Relaxed structures from a DFT study of gaseous InH2(SiMe3); name: dihydrido(trimethylsilyl)indium

They can include metastable forms and fragments. An ion may have rearranged or come apart. Learned potentials proposed many of the starting structures.

The neutral form of InH2(SiMe3) (3 C, 11 H, 1 In and 1 Si atoms, singlet), relaxed in ωB97X-D3(BJ):
16
pbc="F F F"
In -0.591 -0.365 2.418
H -1.143 -1.902 3.011
H -0.519 0.872 3.635
C 1.04 1.578 -0.238
Si 0.024 0.012 -0.024
C 1.006 -1.45 -0.683
C -1.558 0.174 -1.032
H 1.988 1.521 0.32
H 0.492 2.461 0.125
H 1.283 1.741 -1.301
H 1.957 -1.577 -0.141
H 0.438 -2.389 -0.586
H 1.244 -1.305 -1.75
H -1.316 0.325 -2.098
H -2.163 1.034 -0.702
H -2.182 -0.73 -0.953

The cation of InH2(SiMe3) (3 C, 11 H, 1 In and 1 Si atoms, charge +1, doublet), relaxed in ωB97X-D3(BJ):
16
pbc="F F F"
In 1.487 -1.263 1.836
H -0.227 0.123 3.677
H -0.498 0.426 3.031
C 0.475 1.676 -0.053
Si 0.164 -0.139 -0.293
C 1.012 -0.893 -1.761
C -1.595 -0.677 -0.044
H 1.547 1.924 -0.094
H 0.056 2.055 0.891
H -0.02 2.223 -0.875
H 2.084 -0.643 -1.8
H 0.899 -1.987 -1.792
H 0.547 -0.488 -2.677
H -2.202 -0.266 -0.871
H -2.024 -0.299 0.896
H -1.705 -1.772 -0.071

The anion of InH2(SiMe3) (3 C, 11 H, 1 In and 1 Si atoms, charge -1, doublet), relaxed in ωB97X-D3(BJ):
16
pbc="F F F"
In -0.278 -0.405 2.624
H -1.138 -1.921 2.989
H -1.062 0.966 3.445
C 1.073 1.542 -0.269
Si 0.054 -0.019 0.111
C 0.997 -1.436 -0.737
C -1.521 0.187 -0.945
H 2.065 1.483 0.207
H 0.57 2.44 0.126
H 1.216 1.677 -1.357
H 1.988 -1.575 -0.273
H 0.448 -2.387 -0.632
H 1.142 -1.239 -1.815
H -1.276 0.348 -2.011
H -2.116 1.047 -0.594
H -2.161 -0.709 -0.869

The neutral form of InH(SiMe3) (3 C, 10 H, 1 In and 1 Si atoms, doublet), relaxed in ωB97X-D3(BJ):
15
pbc="F F F"
In -2.08 1.773 0.415
H -3.325 2.071 -0.794
C -0.431 -1.117 -1.29
Si -0.127 0.119 0.094
C 1.406 1.131 -0.309
C 0.16 -0.814 1.698
H 0.434 -1.795 -1.397
H -0.586 -0.608 -2.254
H -1.321 -1.734 -1.089
H 2.283 0.469 -0.413
H 1.291 1.685 -1.253
H 1.627 1.859 0.488
H 0.363 -0.121 2.53
H -0.717 -1.422 1.974
H 1.023 -1.494 1.6

The cation of InH(SiMe3) (3 C, 10 H, 1 In and 1 Si atoms, charge +1, singlet), relaxed in ωB97X-D3(BJ):
15
pbc="F F F"
In -0.687 1.126 2.2
H -1.143 1.869 3.662
C 0.017 -1.819 0.383
Si 0.002 -0.004 -0.008
C -1.315 0.497 -1.217
C 1.679 0.699 -0.386
H -0.973 -2.193 0.687
H 0.749 -2.076 1.164
H 0.307 -2.365 -0.531
H -1.076 0.041 -2.194
H -1.357 1.586 -1.366
H -2.314 0.139 -0.924
H 2.034 0.251 -1.33
H 1.655 1.79 -0.53
H 2.421 0.459 0.39

The anion of InH(SiMe3) (3 C, 10 H, 1 In and 1 Si atoms, charge -1, singlet), relaxed in ωB97X-D3(BJ):
15
pbc="F F F"
In -2.685 1.392 0.599
H -2.586 1.997 -1.172
C -0.412 -1.184 -1.174
Si -0.342 0.146 0.198
C 1.097 1.279 -0.351
C 0.402 -0.806 1.683
H 0.572 -1.669 -1.323
H -0.725 -0.733 -2.13
H -1.143 -1.974 -0.926
H 2.024 0.703 -0.531
H 0.832 1.811 -1.281
H 1.316 2.043 0.415
H 0.594 -0.124 2.529
H -0.299 -1.579 2.042
H 1.356 -1.302 1.42
